Relaxed structures from a DFT study of these cases:
- a 2-atom Zn cluster on bare TiN(111), ending in Ti
- a single Zn adatom on bare TiN(111), ending in Ti
- a 3-atom Zn cluster on bare TiN(111), ending in Ti
- a 4-atom Zn cluster on bare TiN(111), ending in Ti
- a 5-atom Zn cluster on bare TiN(111), ending in Ti
- a 6-atom Zn cluster on bare TiN(111), ending in Ti

They can include metastable forms and reference structures, such as a clean host or a free molecule. Learned potentials proposed many of the starting structures, and made any amorphous part.

A slab (N36O12Ti48Zn4), relaxed in PBEsol with the first 48 atoms held:
100
Lattice="10.3475 0 0 -5.1737 8.9612 0 0 0 26.7" pbc="T T F"
O 1.725 0 2
O 6.898 0 2
O -0.862 1.494 2
O 4.311 1.494 2
O 1.725 2.987 2
O 6.898 2.987 2
O -0.862 4.481 2
O 4.311 4.481 2
O -3.449 5.974 2
O 1.725 5.974 2
O -0.862 7.468 2
O 4.311 7.468 2
Ti 3.449 0 2.95
Ti 8.623 0 2.95
Ti 0.862 1.494 2.95
Ti 6.036 1.494 2.95
Ti -1.725 2.987 2.95
Ti 3.449 2.987 2.95
Ti 0.862 4.481 2.95
Ti 6.036 4.481 2.95
Ti -1.725 5.974 2.95
Ti 3.449 5.974 2.95
Ti -4.312 7.468 2.95
Ti 0.862 7.468 2.95
N 0 0 4.17
N 5.174 0 4.17
N 2.587 1.494 4.17
N 7.761 1.494 4.17
N 0 2.987 4.17
N 5.174 2.987 4.17
N -2.587 4.481 4.17
N 2.587 4.481 4.17
N 0 5.974 4.17
N 5.174 5.974 4.17
N -2.587 7.468 4.17
N 2.587 7.468 4.17
Ti 1.725 0 5.389
Ti 6.898 0 5.389
Ti -0.862 1.494 5.389
Ti 4.311 1.494 5.389
Ti 1.725 2.987 5.389
Ti 6.898 2.987 5.389
Ti -0.862 4.481 5.389
Ti 4.311 4.481 5.389
Ti -3.449 5.974 5.389
Ti 1.725 5.974 5.389
Ti -0.862 7.468 5.389
Ti 4.311 7.468 5.389
N 3.449 0.003 6.608
N 8.622 0.005 6.61
N 0.865 1.494 6.612
N 6.041 1.498 6.611
N -1.718 2.991 6.612
N 3.455 2.987 6.613
N 0.867 4.48 6.611
N 6.038 4.484 6.612
N -1.724 5.976 6.606
N 3.448 5.973 6.61
N 0.862 7.47 6.606
N 6.028 7.47 6.61
Ti -0.004 0.004 7.841
Ti 5.175 -0.001 7.831
Ti 2.584 1.499 7.839
Ti 7.769 1.506 7.84
Ti 0.009 2.984 7.847
Ti 5.182 2.994 7.847
Ti 2.595 4.47 7.841
Ti 7.758 4.477 7.836
Ti 0.001 5.976 7.832
Ti 5.171 5.972 7.84
Ti -2.597 7.469 7.827
Ti 2.581 7.469 7.83
N 6.902 0.008 9.041
N 1.728 5.971 9.044
N -0.866 7.471 9.038
N 1.708 0.004 9.058
N -0.851 1.508 9.076
N 4.321 1.505 9.055
N 1.735 2.978 9.082
N 6.909 3.002 9.082
N -0.853 4.475 9.057
N 4.325 4.47 9.076
N 6.883 5.976 9.057
N 4.298 7.47 9.061
Ti 3.448 0.009 10.12
Ti 8.613 0.005 10.139
Ti 6.041 1.478 10.145
Ti -1.725 5.977 10.121
Ti 3.439 5.977 10.139
Ti 0.87 1.489 10.162
Ti -1.708 3.002 10.16
Ti 3.467 2.986 10.163
Ti 0.867 4.502 10.15
Ti 6.047 4.497 10.163
Ti 0.863 7.473 10.164
Ti 6.031 7.473 10.157
Zn -0.103 6.093 12.203
Zn -2.436 7.474 12.181
Zn 2.415 7.471 12.17
Zn -0.097 8.865 12.198

A slab (N36O12Ti48Zn4), relaxed in PBEsol with the first 48 atoms held:
100
Lattice="10.3475 0 0 -5.1737 8.9612 0 0 0 26.7" pbc="T T F"
O 1.725 0 2
O 6.898 0 2
O -0.862 1.494 2
O 4.311 1.494 2
O 1.725 2.987 2
O 6.898 2.987 2
O -0.862 4.481 2
O 4.311 4.481 2
O -3.449 5.974 2
O 1.725 5.974 2
O -0.862 7.468 2
O 4.311 7.468 2
Ti 3.449 0 2.95
Ti 8.623 0 2.95
Ti 0.862 1.494 2.95
Ti 6.036 1.494 2.95
Ti -1.725 2.987 2.95
Ti 3.449 2.987 2.95
Ti 0.862 4.481 2.95
Ti 6.036 4.481 2.95
Ti -1.725 5.974 2.95
Ti 3.449 5.974 2.95
Ti -4.312 7.468 2.95
Ti 0.862 7.468 2.95
N 0 0 4.17
N 5.174 0 4.17
N 2.587 1.494 4.17
N 7.761 1.494 4.17
N 0 2.987 4.17
N 5.174 2.987 4.17
N -2.587 4.481 4.17
N 2.587 4.481 4.17
N 0 5.974 4.17
N 5.174 5.974 4.17
N -2.587 7.468 4.17
N 2.587 7.468 4.17
Ti 1.725 0 5.389
Ti 6.898 0 5.389
Ti -0.862 1.494 5.389
Ti 4.311 1.494 5.389
Ti 1.725 2.987 5.389
Ti 6.898 2.987 5.389
Ti -0.862 4.481 5.389
Ti 4.311 4.481 5.389
Ti -3.449 5.974 5.389
Ti 1.725 5.974 5.389
Ti -0.862 7.468 5.389
Ti 4.311 7.468 5.389
N 3.447 0.007 6.612
N 0.862 1.499 6.611
N 6.036 1.496 6.608
N -1.72 2.989 6.611
N 3.447 2.993 6.613
N 0.864 4.484 6.616
N 6.043 4.483 6.612
N -1.719 5.975 6.613
N 3.45 5.972 6.614
N -4.309 7.469 6.608
N 0.86 7.468 6.614
N 3.448 8.959 6.607
Ti 0.001 0.003 7.824
Ti 5.167 0.002 7.836
Ti 2.581 1.501 7.84
Ti 7.762 1.496 7.824
Ti 0.003 2.991 7.849
Ti 5.179 2.992 7.831
Ti -2.578 4.48 7.84
Ti 2.584 4.485 7.848
Ti 0.005 5.974 7.848
Ti 5.179 5.97 7.836
Ti -2.585 7.475 7.831
Ti 2.58 7.457 7.838
N 4.306 1.505 9.047
N -3.437 5.975 9.047
N 4.306 7.455 9.031
N 1.716 8.951 9.031
N 1.731 0.012 9.06
N -0.857 1.504 9.057
N 1.712 2.99 9.074
N 6.905 2.998 9.06
N -0.853 4.471 9.074
N 4.319 4.488 9.067
N 1.73 5.984 9.092
N -0.859 7.478 9.067
Ti 6.049 1.485 10.125
Ti 3.456 2.992 10.133
Ti -1.724 5.983 10.133
Ti 6.022 7.474 10.124
Ti 3.444 8.952 10.113
Ti 3.455 0.023 10.168
Ti 0.853 1.485 10.171
Ti 8.62 2.975 10.17
Ti 0.866 4.486 10.153
Ti 6.052 4.497 10.168
Ti 3.472 5.981 10.174
Ti 0.856 7.49 10.174
Zn 5.228 2.765 12.143
Zn -2.807 7.404 12.143
Zn 7.631 1.157 12.172
Zn 4.946 8.678 12.172

A slab (N36O12Ti48Zn4, net moment 1.3 μB), relaxed in PBEsol with the first 48 atoms held:
100
Lattice="10.3475 0 0 -5.1737 8.9612 0 0 0 26.7" pbc="T T F"
O 1.725 0 2
O 6.898 0 2
O -0.862 1.494 2
O 4.311 1.494 2
O 1.725 2.987 2
O 6.898 2.987 2
O -0.862 4.481 2
O 4.311 4.481 2
O -3.449 5.974 2
O 1.725 5.974 2
O -0.862 7.468 2
O 4.311 7.468 2
Ti 3.449 0 2.95
Ti 8.623 0 2.95
Ti 0.862 1.494 2.95
Ti 6.036 1.494 2.95
Ti -1.725 2.987 2.95
Ti 3.449 2.987 2.95
Ti 0.862 4.481 2.95
Ti 6.036 4.481 2.95
Ti -1.725 5.974 2.95
Ti 3.449 5.974 2.95
Ti -4.312 7.468 2.95
Ti 0.862 7.468 2.95
N 0 0 4.17
N 5.174 0 4.17
N 2.587 1.494 4.17
N 7.761 1.494 4.17
N 0 2.987 4.17
N 5.174 2.987 4.17
N -2.587 4.481 4.17
N 2.587 4.481 4.17
N 0 5.974 4.17
N 5.174 5.974 4.17
N -2.587 7.468 4.17
N 2.587 7.468 4.17
Ti 1.725 0 5.389
Ti 6.898 0 5.389
Ti -0.862 1.494 5.389
Ti 4.311 1.494 5.389
Ti 1.725 2.987 5.389
Ti 6.898 2.987 5.389
Ti -0.862 4.481 5.389
Ti 4.311 4.481 5.389
Ti -3.449 5.974 5.389
Ti 1.725 5.974 5.389
Ti -0.862 7.468 5.389
Ti 4.311 7.468 5.389
N 3.445 0.002 6.61
N 8.627 0.008 6.607
N 0.866 1.5 6.609
N 6.036 1.496 6.609
N -1.721 2.994 6.609
N 3.453 2.985 6.611
N 0.863 4.482 6.608
N 6.04 4.478 6.61
N -1.729 5.976 6.61
N 3.454 5.972 6.607
N -4.31 7.469 6.609
N 0.858 7.471 6.606
Ti 0.006 0.009 7.832
Ti 5.165 0.003 7.832
Ti 7.765 1.504 7.832
Ti 0.001 2.988 7.845
Ti 5.174 2.988 7.846
Ti 2.592 4.475 7.831
Ti -0.007 5.976 7.831
Ti 5.179 5.967 7.832
Ti -2.587 7.468 7.844
Ti 2.587 7.468 7.815
Ti 2.587 1.496 7.853
Ti -2.586 4.482 7.853
N 6.899 0.003 9.027
N 1.728 5.98 9.029
N 4.312 7.47 9.029
N 1.729 0.01 9.074
N -0.852 1.512 9.067
N 4.305 1.497 9.076
N 1.73 2.983 9.073
N 6.904 2.996 9.075
N -0.868 4.484 9.073
N 4.321 4.472 9.071
N -3.442 5.97 9.075
N -0.877 7.472 9.069
Ti 8.627 0.011 10.115
Ti 6.044 1.491 10.132
Ti 0.872 4.495 10.126
Ti 3.453 5.978 10.123
Ti 0.861 7.474 10.117
Ti 6.031 7.472 10.128
Ti 3.455 0.008 10.16
Ti 0.864 1.495 10.163
Ti -1.724 2.99 10.162
Ti 3.447 2.996 10.161
Ti 6.041 4.49 10.161
Ti -1.715 5.976 10.161
Zn 1.697 5.993 12.197
Zn 4.305 7.524 12.195
Zn 1.766 8.933 12.194
Zn 2.604 7.432 14.017

A slab (N36O12Ti48Zn4, net moment 1.9 μB), relaxed in PBEsol with the first 48 atoms held:
100
Lattice="10.3475 0 0 -5.1737 8.9612 0 0 0 26.7" pbc="T T F"
O 1.725 0 2
O 6.898 0 2
O -0.862 1.494 2
O 4.311 1.494 2
O 1.725 2.987 2
O 6.898 2.987 2
O -0.862 4.481 2
O 4.311 4.481 2
O -3.449 5.974 2
O 1.725 5.974 2
O -0.862 7.468 2
O 4.311 7.468 2
Ti 3.449 0 2.95
Ti 8.623 0 2.95
Ti 0.862 1.494 2.95
Ti 6.036 1.494 2.95
Ti -1.725 2.987 2.95
Ti 3.449 2.987 2.95
Ti 0.862 4.481 2.95
Ti 6.036 4.481 2.95
Ti -1.725 5.974 2.95
Ti 3.449 5.974 2.95
Ti -4.312 7.468 2.95
Ti 0.862 7.468 2.95
N 0 0 4.17
N 5.174 0 4.17
N 2.587 1.494 4.17
N 7.761 1.494 4.17
N 0 2.987 4.17
N 5.174 2.987 4.17
N -2.587 4.481 4.17
N 2.587 4.481 4.17
N 0 5.974 4.17
N 5.174 5.974 4.17
N -2.587 7.468 4.17
N 2.587 7.468 4.17
Ti 1.725 0 5.389
Ti 6.898 0 5.389
Ti -0.862 1.494 5.389
Ti 4.311 1.494 5.389
Ti 1.725 2.987 5.389
Ti 6.898 2.987 5.389
Ti -0.862 4.481 5.389
Ti 4.311 4.481 5.389
Ti -3.449 5.974 5.389
Ti 1.725 5.974 5.389
Ti -0.862 7.468 5.389
Ti 4.311 7.468 5.389
N 8.623 0.001 6.605
N 0.864 1.494 6.607
N 6.033 1.492 6.611
N -1.725 2.989 6.607
N 3.448 2.987 6.613
N 0.867 4.488 6.61
N 6.035 4.475 6.614
N -1.724 5.973 6.613
N 3.453 5.974 6.61
N 0.86 7.471 6.61
N 6.036 7.464 6.611
N -1.729 8.958 6.614
Ti 10.345 0 7.833
Ti 2.594 1.495 7.838
Ti 7.762 1.492 7.833
Ti 0.006 2.997 7.825
Ti 5.165 2.981 7.847
Ti -2.589 4.487 7.838
Ti 2.592 4.481 7.841
Ti -0.002 5.979 7.841
Ti 5.18 5.961 7.841
Ti -2.588 7.457 7.848
Ti 2.59 7.472 7.829
Ti -0.015 8.96 7.841
N 6.894 0 9.039
N -0.861 1.496 9.033
N 4.314 7.464 9.039
N 4.297 1.492 9.083
N 1.735 3.001 9.057
N 6.887 2.985 9.057
N -0.855 4.497 9.057
N 4.317 4.465 9.075
N 1.732 5.986 9.061
N 6.904 5.961 9.083
N -0.879 7.465 9.076
N -3.446 8.951 9.057
Ti 0.861 1.496 10.119
Ti -1.722 2.987 10.118
Ti 3.456 5.989 10.138
Ti 0.871 7.481 10.138
Ti 8.623 0.001 10.165
Ti 6.056 1.482 10.151
Ti 3.439 2.987 10.165
Ti 0.864 4.485 10.155
Ti 6.035 4.466 10.164
Ti -1.72 5.965 10.165
Ti 6.015 7.479 10.151
Ti -1.737 8.953 10.164
Zn -0.062 0.164 12.211
Zn 7.932 1.522 12.211
Zn -0.08 2.85 12.189
Zn 2.684 7.636 12.175

A slab (N36O12Ti48Zn4, net moment 1.9 μB), relaxed in PBEsol with the first 48 atoms held:
100
Lattice="10.3475 0 0 -5.1737 8.9612 0 0 0 26.7" pbc="T T F"
O 1.725 0 2
O 6.898 0 2
O -0.862 1.494 2
O 4.311 1.494 2
O 1.725 2.987 2
O 6.898 2.987 2
O -0.862 4.481 2
O 4.311 4.481 2
O -3.449 5.974 2
O 1.725 5.974 2
O -0.862 7.468 2
O 4.311 7.468 2
Ti 3.449 0 2.95
Ti 8.623 0 2.95
Ti 0.862 1.494 2.95
Ti 6.036 1.494 2.95
Ti -1.725 2.987 2.95
Ti 3.449 2.987 2.95
Ti 0.862 4.481 2.95
Ti 6.036 4.481 2.95
Ti -1.725 5.974 2.95
Ti 3.449 5.974 2.95
Ti -4.312 7.468 2.95
Ti 0.862 7.468 2.95
N 0 0 4.17
N 5.174 0 4.17
N 2.587 1.494 4.17
N 7.761 1.494 4.17
N 0 2.987 4.17
N 5.174 2.987 4.17
N -2.587 4.481 4.17
N 2.587 4.481 4.17
N 0 5.974 4.17
N 5.174 5.974 4.17
N -2.587 7.468 4.17
N 2.587 7.468 4.17
Ti 1.725 0 5.389
Ti 6.898 0 5.389
Ti -0.862 1.494 5.389
Ti 4.311 1.494 5.389
Ti 1.725 2.987 5.389
Ti 6.898 2.987 5.389
Ti -0.862 4.481 5.389
Ti 4.311 4.481 5.389
Ti -3.449 5.974 5.389
Ti 1.725 5.974 5.389
Ti -0.862 7.468 5.389
Ti 4.311 7.468 5.389
N 3.448 0 6.607
N 8.621 0.003 6.61
N 0.863 1.492 6.613
N 6.039 1.495 6.61
N -1.72 2.989 6.614
N 3.454 2.984 6.614
N 0.865 4.478 6.611
N 6.037 4.481 6.613
N -1.726 5.973 6.608
N 3.447 5.971 6.61
N 0.861 7.467 6.606
N 6.027 7.467 6.61
Ti -0.003 0.004 7.841
Ti 2.582 1.499 7.838
Ti 7.769 1.506 7.84
Ti 0.009 2.981 7.848
Ti 5.183 2.993 7.848
Ti 2.595 4.468 7.84
Ti 7.755 4.474 7.838
Ti 0 5.976 7.833
Ti 5.17 5.97 7.841
Ti -2.599 7.467 7.824
Ti 2.58 7.468 7.831
Ti 0 8.958 7.833
N 6.901 0.004 9.04
N 1.727 5.97 9.039
N -0.866 7.467 9.033
N 1.707 0.001 9.056
N -0.852 1.506 9.076
N 4.319 1.501 9.058
N 1.733 2.975 9.083
N 6.907 2.998 9.083
N -0.855 4.472 9.057
N 4.321 4.468 9.075
N 6.881 5.972 9.057
N 4.297 7.467 9.062
Ti -1.727 5.975 10.119
Ti 3.433 5.975 10.139
Ti -1.726 8.958 10.119
Ti 3.433 8.959 10.14
Ti 0.868 1.484 10.165
Ti 6.037 1.47 10.151
Ti -1.711 2.993 10.163
Ti 3.462 2.979 10.163
Ti 0.863 4.504 10.151
Ti 6.041 4.488 10.165
Ti 0.86 7.467 10.169
Ti 6.032 7.467 10.155
Zn -0.11 6.102 12.209
Zn -2.43 7.466 12.186
Zn 2.393 7.466 12.176
Zn -0.108 8.832 12.209

A slab (N36O12Ti48Zn4, net moment 3.7 μB), relaxed in PBEsol with the first 48 atoms held:
100
Lattice="10.3475 0 0 -5.1737 8.9612 0 0 0 26.7" pbc="T T F"
O 1.725 0 2
O 6.898 0 2
O -0.862 1.494 2
O 4.311 1.494 2
O 1.725 2.987 2
O 6.898 2.987 2
O -0.862 4.481 2
O 4.311 4.481 2
O -3.449 5.974 2
O 1.725 5.974 2
O -0.862 7.468 2
O 4.311 7.468 2
Ti 3.449 0 2.95
Ti 8.623 0 2.95
Ti 0.862 1.494 2.95
Ti 6.036 1.494 2.95
Ti -1.725 2.987 2.95
Ti 3.449 2.987 2.95
Ti 0.862 4.481 2.95
Ti 6.036 4.481 2.95
Ti -1.725 5.974 2.95
Ti 3.449 5.974 2.95
Ti -4.312 7.468 2.95
Ti 0.862 7.468 2.95
N 0 0 4.17
N 5.174 0 4.17
N 2.587 1.494 4.17
N 7.761 1.494 4.17
N 0 2.987 4.17
N 5.174 2.987 4.17
N -2.587 4.481 4.17
N 2.587 4.481 4.17
N 0 5.974 4.17
N 5.174 5.974 4.17
N -2.587 7.468 4.17
N 2.587 7.468 4.17
Ti 1.725 0 5.389
Ti 6.898 0 5.389
Ti -0.862 1.494 5.389
Ti 4.311 1.494 5.389
Ti 1.725 2.987 5.389
Ti 6.898 2.987 5.389
Ti -0.862 4.481 5.389
Ti 4.311 4.481 5.389
Ti -3.449 5.974 5.389
Ti 1.725 5.974 5.389
Ti -0.862 7.468 5.389
Ti 4.311 7.468 5.389
N 8.626 0.002 6.613
N 0.866 1.488 6.612
N 6.036 1.497 6.613
N -1.724 2.988 6.609
N 3.447 2.985 6.613
N 0.862 4.481 6.609
N 6.03 4.481 6.612
N -1.724 5.974 6.609
N 3.447 5.976 6.614
N 0.866 7.473 6.612
N 6.035 7.465 6.613
N -1.722 8.96 6.613
Ti 5.178 0.005 7.845
Ti 2.588 1.488 7.846
Ti 7.76 1.492 7.84
Ti 0.003 2.982 7.83
Ti 5.168 2.989 7.846
Ti 2.588 4.48 7.839
Ti 7.755 4.481 7.831
Ti 0.003 5.98 7.83
Ti 5.168 5.973 7.845
Ti -2.588 7.469 7.839
Ti 2.588 7.474 7.845
Ti -5.169 8.957 7.846
N 6.908 0.017 9.074
N -0.855 1.484 9.055
N 4.312 1.494 9.077
N 1.729 2.976 9.055
N 6.886 2.989 9.055
N -0.862 4.481 9.054
N 4.292 4.481 9.074
N 1.729 5.986 9.054
N 6.886 5.972 9.055
N -0.854 7.477 9.054
N 4.311 7.468 9.077
N -3.439 8.944 9.074
Ti 0.865 1.486 10.139
Ti 8.615 2.974 10.128
Ti 0.876 4.48 10.128
Ti 6.028 4.48 10.139
Ti -1.732 5.986 10.128
Ti 0.866 7.475 10.139
Ti 8.638 0.009 10.164
Ti 6.036 1.511 10.164
Ti 3.433 2.979 10.164
Ti 3.433 5.982 10.163
Ti 6.037 7.45 10.164
Ti -1.71 8.951 10.163
Zn -0.029 3.023 12.183
Zn -2.54 4.476 12.183
Zn -0.023 5.936 12.182
Zn -0.861 4.48 14.02

A slab (N36O12Ti48Zn4, net moment 4.5 μB), relaxed in r2SCAN+rVV10 with the first 48 atoms held:
100
Lattice="10.3475 0 0 -5.1737 8.9612 0 0 0 26.7" pbc="T T F"
O 1.725 0 2
O 6.898 0 2
O -0.862 1.494 2
O 4.311 1.494 2
O 1.725 2.987 2
O 6.898 2.987 2
O -0.862 4.481 2
O 4.311 4.481 2
O -3.449 5.974 2
O 1.725 5.974 2
O -0.862 7.468 2
O 4.311 7.468 2
Ti 3.449 0 2.95
Ti 8.623 0 2.95
Ti 0.862 1.494 2.95
Ti 6.036 1.494 2.95
Ti -1.725 2.987 2.95
Ti 3.449 2.987 2.95
Ti 0.862 4.481 2.95
Ti 6.036 4.481 2.95
Ti -1.725 5.974 2.95
Ti 3.449 5.974 2.95
Ti -4.312 7.468 2.95
Ti 0.862 7.468 2.95
N 0 0 4.17
N 5.174 0 4.17
N 2.587 1.494 4.17
N 7.761 1.494 4.17
N 0 2.987 4.17
N 5.174 2.987 4.17
N -2.587 4.481 4.17
N 2.587 4.481 4.17
N 0 5.974 4.17
N 5.174 5.974 4.17
N -2.587 7.468 4.17
N 2.587 7.468 4.17
Ti 1.725 0 5.389
Ti 6.898 0 5.389
Ti -0.862 1.494 5.389
Ti 4.311 1.494 5.389
Ti 1.725 2.987 5.389
Ti 6.898 2.987 5.389
Ti -0.862 4.481 5.389
Ti 4.311 4.481 5.389
Ti -3.449 5.974 5.389
Ti 1.725 5.974 5.389
Ti -0.862 7.468 5.389
Ti 4.311 7.468 5.389
N 8.624 0.002 6.619
N 0.863 1.495 6.622
N 6.034 1.494 6.626
N -1.724 2.988 6.622
N 3.449 2.987 6.629
N 0.865 4.486 6.624
N 6.036 4.477 6.63
N -1.725 5.974 6.629
N 3.451 5.973 6.625
N -4.311 7.466 6.626
N 0.86 7.469 6.625
N -1.728 8.959 6.63
Ti 0.002 0 7.859
Ti 5.164 0.001 7.863
Ti 2.594 1.495 7.864
Ti 7.76 1.495 7.859
Ti 0.004 2.995 7.853
Ti 5.17 2.987 7.876
Ti -2.59 4.488 7.864
Ti 2.588 4.48 7.867
Ti -0.001 5.974 7.867
Ti 5.179 5.966 7.863
Ti -2.585 7.464 7.876
Ti 2.589 7.471 7.854
N 6.891 -0.001 9.062
N -0.861 1.496 9.055
N 4.302 1.495 9.098
N 1.729 3 9.077
N 6.887 2.985 9.084
N -0.853 4.491 9.077
N 4.317 4.468 9.093
N -3.443 5.967 9.098
N 1.731 5.985 9.086
N -0.876 7.466 9.093
N 4.315 7.461 9.062
N -3.445 8.95 9.085
Ti 3.445 0 10.232
Ti 0.864 1.494 10.178
Ti 6.056 1.476 10.214
Ti -1.725 2.989 10.178
Ti 3.435 2.988 10.229
Ti 0.863 4.483 10.211
Ti 6.039 4.477 10.232
Ti -1.717 5.962 10.229
Ti 3.455 5.984 10.196
Ti 0.868 7.478 10.195
Ti 6.011 7.476 10.214
Ti 3.448 8.959 10.202
Zn 2.712 7.687 12.243
Zn -0.084 0.197 12.283
Zn 7.971 1.52 12.283
Zn -0.086 2.838 12.262

A slab (N36O12Ti48Zn4, net moment 3.1 μB), relaxed in RPBE with the first 48 atoms held:
100
Lattice="10.3475 0 0 -5.1737 8.9612 0 0 0 26.7" pbc="T T F"
O 1.725 0 2
O 6.898 0 2
O -0.862 1.494 2
O 4.311 1.494 2
O 1.725 2.987 2
O 6.898 2.987 2
O -0.862 4.481 2
O 4.311 4.481 2
O -3.449 5.974 2
O 1.725 5.974 2
O -0.862 7.468 2
O 4.311 7.468 2
Ti 3.449 0 2.95
Ti 8.623 0 2.95
Ti 0.862 1.494 2.95
Ti 6.036 1.494 2.95
Ti -1.725 2.987 2.95
Ti 3.449 2.987 2.95
Ti 0.862 4.481 2.95
Ti 6.036 4.481 2.95
Ti -1.725 5.974 2.95
Ti 3.449 5.974 2.95
Ti -4.312 7.468 2.95
Ti 0.862 7.468 2.95
N 0 0 4.17
N 5.174 0 4.17
N 2.587 1.494 4.17
N 7.761 1.494 4.17
N 0 2.987 4.17
N 5.174 2.987 4.17
N -2.587 4.481 4.17
N 2.587 4.481 4.17
N 0 5.974 4.17
N 5.174 5.974 4.17
N -2.587 7.468 4.17
N 2.587 7.468 4.17
Ti 1.725 0 5.389
Ti 6.898 0 5.389
Ti -0.862 1.494 5.389
Ti 4.311 1.494 5.389
Ti 1.725 2.987 5.389
Ti 6.898 2.987 5.389
Ti -0.862 4.481 5.389
Ti 4.311 4.481 5.389
Ti -3.449 5.974 5.389
Ti 1.725 5.974 5.389
Ti -0.862 7.468 5.389
Ti 4.311 7.468 5.389
N 8.624 0.002 6.655
N 0.863 1.494 6.657
N 6.035 1.493 6.66
N -1.724 2.987 6.657
N 3.449 2.986 6.661
N 0.865 4.485 6.657
N 6.036 4.477 6.662
N -1.725 5.974 6.661
N 3.452 5.975 6.658
N -4.311 7.466 6.66
N 0.861 7.471 6.658
N -1.728 8.96 6.662
Ti 5.163 0 7.917
Ti 10.345 0.001 7.918
Ti 2.592 1.496 7.918
Ti 7.762 1.492 7.918
Ti 0.005 2.995 7.908
Ti 5.168 2.987 7.926
Ti -2.588 4.486 7.918
Ti 2.589 4.48 7.917
Ti -0.002 5.976 7.917
Ti 5.18 5.965 7.917
Ti -2.585 7.463 7.926
Ti 2.591 7.474 7.912
N 6.895 0 9.148
N -0.862 1.494 9.148
N 4.313 7.465 9.148
N 4.299 1.494 9.177
N 1.732 2.998 9.159
N 6.891 2.986 9.16
N -0.856 4.493 9.159
N 4.318 4.467 9.172
N -3.443 5.963 9.177
N 1.732 5.987 9.16
N -0.877 7.467 9.172
N -3.447 8.954 9.16
Ti 0.865 1.497 10.278
Ti 6.048 1.483 10.299
Ti -1.723 2.991 10.279
Ti 3.439 2.987 10.317
Ti 0.868 4.491 10.3
Ti 6.039 4.469 10.321
Ti -1.72 5.966 10.317
Ti 3.457 5.981 10.284
Ti 0.864 7.478 10.284
Ti 6.021 7.473 10.299
Ti -1.736 8.958 10.321
Ti 3.448 8.959 10.332
Zn -0.035 2.925 12.431
Zn 2.645 7.569 12.412
Zn -0.008 0.135 12.456
Zn 7.881 1.556 12.456

A slab (N36O12Ti48Zn4, net moment 6.3 μB), relaxed in r2SCAN+rVV10 with the first 48 atoms held:
100
Lattice="10.3475 0 0 -5.1737 8.9612 0 0 0 26.7" pbc="T T F"
O 1.725 0 2
O 6.898 0 2
O -0.862 1.494 2
O 4.311 1.494 2
O 1.725 2.987 2
O 6.898 2.987 2
O -0.862 4.481 2
O 4.311 4.481 2
O -3.449 5.974 2
O 1.725 5.974 2
O -0.862 7.468 2
O 4.311 7.468 2
Ti 3.449 0 2.95
Ti 8.623 0 2.95
Ti 0.862 1.494 2.95
Ti 6.036 1.494 2.95
Ti -1.725 2.987 2.95
Ti 3.449 2.987 2.95
Ti 0.862 4.481 2.95
Ti 6.036 4.481 2.95
Ti -1.725 5.974 2.95
Ti 3.449 5.974 2.95
Ti -4.312 7.468 2.95
Ti 0.862 7.468 2.95
N 0 0 4.17
N 5.174 0 4.17
N 2.587 1.494 4.17
N 7.761 1.494 4.17
N 0 2.987 4.17
N 5.174 2.987 4.17
N -2.587 4.481 4.17
N 2.587 4.481 4.17
N 0 5.974 4.17
N 5.174 5.974 4.17
N -2.587 7.468 4.17
N 2.587 7.468 4.17
Ti 1.725 0 5.389
Ti 6.898 0 5.389
Ti -0.862 1.494 5.389
Ti 4.311 1.494 5.389
Ti 1.725 2.987 5.389
Ti 6.898 2.987 5.389
Ti -0.862 4.481 5.389
Ti 4.311 4.481 5.389
Ti -3.449 5.974 5.389
Ti 1.725 5.974 5.389
Ti -0.862 7.468 5.389
Ti 4.311 7.468 5.389
N 3.45 0 6.63
N 8.623 0 6.63
N 0.865 1.49 6.627
N 6.036 1.494 6.63
N -1.723 2.989 6.625
N 3.449 2.987 6.63
N 0.86 4.481 6.625
N 6.031 4.481 6.627
N -1.723 5.972 6.625
N 3.449 5.975 6.63
N -4.312 7.467 6.63
N 0.865 7.472 6.628
Ti 0.002 0 7.87
Ti 5.176 0 7.87
Ti 2.586 1.492 7.87
Ti 7.76 1.493 7.865
Ti 0.002 2.984 7.856
Ti 5.173 2.989 7.87
Ti 2.588 4.481 7.865
Ti 7.756 4.481 7.856
Ti 0.002 5.978 7.857
Ti 5.173 5.973 7.87
Ti -2.587 7.469 7.865
Ti 2.586 7.469 7.87
N 6.905 0.012 9.09
N -0.855 1.486 9.076
N 4.311 1.494 9.093
N 1.727 2.978 9.076
N 6.888 2.99 9.076
N -0.862 4.481 9.084
N 4.298 4.481 9.091
N 1.727 5.984 9.077
N 6.889 5.972 9.076
N -0.855 7.475 9.076
N 4.312 7.468 9.093
N -3.442 8.949 9.091
Ti 8.634 0.01 10.227
Ti 0.865 1.49 10.198
Ti 6.039 1.508 10.227
Ti 3.435 2.983 10.227
Ti 8.612 2.969 10.187
Ti 0.883 4.481 10.188
Ti 6.031 4.481 10.198
Ti -1.735 5.992 10.187
Ti 3.435 5.979 10.227
Ti 0.865 7.473 10.198
Ti 6.039 7.454 10.227
Ti -1.713 8.952 10.227
Zn -0.031 3.033 12.255
Zn -2.531 4.478 12.255
Zn -0.026 5.93 12.255
Zn -0.86 4.484 14.079
